Relaxed structures: P212121 GeF2(011) on Fm-3m NaI(100)

1 cell of GeF2(011) on 2 of NaI(100), with [100] along [011]; the film is strained by +2.3% and −4.4% in the plane and +0.6% along its normal. The learned potential PET-MAD placed the film on the substrate, for up to three pairs of terminations. DFT then relaxed up to 6 Å on each side of the interface, with the rest of the substrate held and the rest of the film rigid, and the same atoms of each slab alone.

The interface (40 F, 20 Ge, 12 I and 12 Na atoms), relaxed in r2SCAN+rVV10:
84
Lattice="4.512 0 0 0 9.0239 0 0 0 53.76" pbc="T T F"
I 0.006 4.511 7.458
I 0.006 9.023 7.458
Na 2.263 2.256 7.632
Na 2.263 6.768 7.632
Na 0.012 0.005 10.668
I 2.259 2.257 10.734
Na 0.012 4.517 10.668
I 2.259 6.769 10.734
I 0 0 13.891
Na 2.256 2.256 13.891
I 0 4.512 13.891
Na 2.256 6.768 13.891
Na 0 0 17.082
I 2.256 2.256 17.082
Na 0 4.512 17.082
I 2.256 6.768 17.082
Na 2.257 2.231 20.267
I 0.003 4.529 20.261
Na 2.263 6.789 20.269
I 0.003 9.006 20.33
I 2.256 2.248 23.411
Na 4.496 4.376 23.391
I 2.206 6.788 23.534
Na 0.038 0.114 23.735
F 4.005 4.637 25.59
F 0.538 0.283 25.998
Ge 3.897 6.345 26.163
F 3.181 1.934 26.809
F 2.228 6.003 26.924
Ge 1.641 2.97 26.975
Ge 4.119 0.205 27.559
F 0.045 5.614 28.085
F 0.848 1.547 28.194
F 1.162 7.971 28.546
F 2.361 3.618 28.59
Ge 1.581 6.218 29.029
Ge 3.837 3.426 30.233
F 3.04 1.76 30.433
F 0.036 6.251 30.622
F 2.877 8.252 31.007
Ge 1.533 0.469 31.293
F 2.51 4.185 31.291
F 0.252 2.955 32.276
Ge 3.784 6.65 32.281
F 0.69 7.832 32.576
F 2.328 0.939 32.955
F 0.782 5.324 33.093
Ge 1.591 3.676 33.346
Ge 3.842 0.83 34.526
F 3.044 8.203 34.785
F 0.087 3.568 34.948
F 2.951 5.695 35.294
F 2.51 1.562 35.605
Ge 1.533 6.87 35.607
F 0.252 0.332 36.59
Ge 3.784 4.027 36.595
F 0.69 5.209 36.891
F 2.328 7.34 37.269
F 0.782 2.701 37.408
Ge 1.591 1.053 37.661
Ge 3.842 7.231 38.84
F 3.044 5.58 39.1
F 0.087 0.945 39.263
F 2.951 3.072 39.609
Ge 1.533 4.247 39.922
F 2.51 7.963 39.92
Ge 3.784 1.404 40.91
F 0.252 6.733 40.905
F 0.69 2.586 41.205
F 2.344 4.697 41.575
F 0.771 0.074 41.78
Ge 1.567 7.447 42
Ge 3.884 4.491 43.162
F 3.185 2.839 43.337
F 0.081 7.306 43.742
F 2.806 0.16 44.109
F 2.5 5.17 44.365
Ge 1.451 1.514 44.45
F 0.328 4.027 45.285
Ge 3.751 7.803 45.339
F 0.571 0.058 45.647
F 2.35 2.02 45.901
Ge 1.755 4.758 46.206
F 0.879 6.374 46.212

The strained slab of P212121 GeF2(011) alone (40 F and 20 Ge atoms), relaxed in r2SCAN+rVV10:
60
Lattice="4.512 0 0 0 9.0239 0 0 0 33.6" pbc="T T F"
Ge 3.966 6.089 6.719
F 3.12 4.459 6.758
F 0.043 8.766 7.046
F 2.831 1.758 7.281
Ge 1.5 3.023 7.603
F 2.538 6.815 7.641
Ge 3.698 0.295 8.505
F 0.213 5.678 8.553
F 0.561 1.626 8.814
F 2.326 3.51 9.207
F 0.901 8.006 9.587
Ge 1.6 6.347 9.745
Ge 3.83 3.393 10.92
F 3.046 1.734 11.171
F 0.066 6.141 11.316
F 2.883 8.194 11.711
Ge 1.535 0.429 11.99
F 2.511 4.144 11.988
F 0.253 2.914 12.973
Ge 3.786 6.609 12.979
F 0.692 7.791 13.274
F 2.33 0.899 13.652
F 0.784 5.284 13.791
Ge 1.593 3.635 14.044
Ge 3.844 0.79 15.223
F 3.045 8.162 15.483
F 0.089 3.527 15.646
F 2.953 5.655 15.992
F 2.511 1.521 16.303
Ge 1.535 6.83 16.305
F 0.253 0.291 17.288
Ge 3.786 3.986 17.293
F 0.692 5.168 17.588
F 2.33 7.3 17.967
F 0.784 2.661 18.106
Ge 1.593 1.012 18.358
Ge 3.844 7.191 19.538
F 3.045 5.539 19.797
F 0.089 0.905 19.96
F 2.953 3.032 20.306
Ge 1.535 4.207 20.62
F 2.511 7.922 20.618
Ge 3.786 1.363 21.608
F 0.253 6.692 21.603
F 0.692 2.545 21.903
F 2.346 4.656 22.273
F 0.773 0.033 22.477
Ge 1.568 7.407 22.698
Ge 3.885 4.45 23.86
F 3.187 2.798 24.035
F 0.082 7.265 24.44
F 2.808 0.119 24.806
Ge 1.453 1.473 25.148
F 2.502 5.129 25.063
F 0.33 3.987 25.983
Ge 3.753 7.762 26.037
F 0.572 0.017 26.345
F 2.352 1.979 26.599
Ge 1.757 4.718 26.904
F 0.881 6.333 26.91
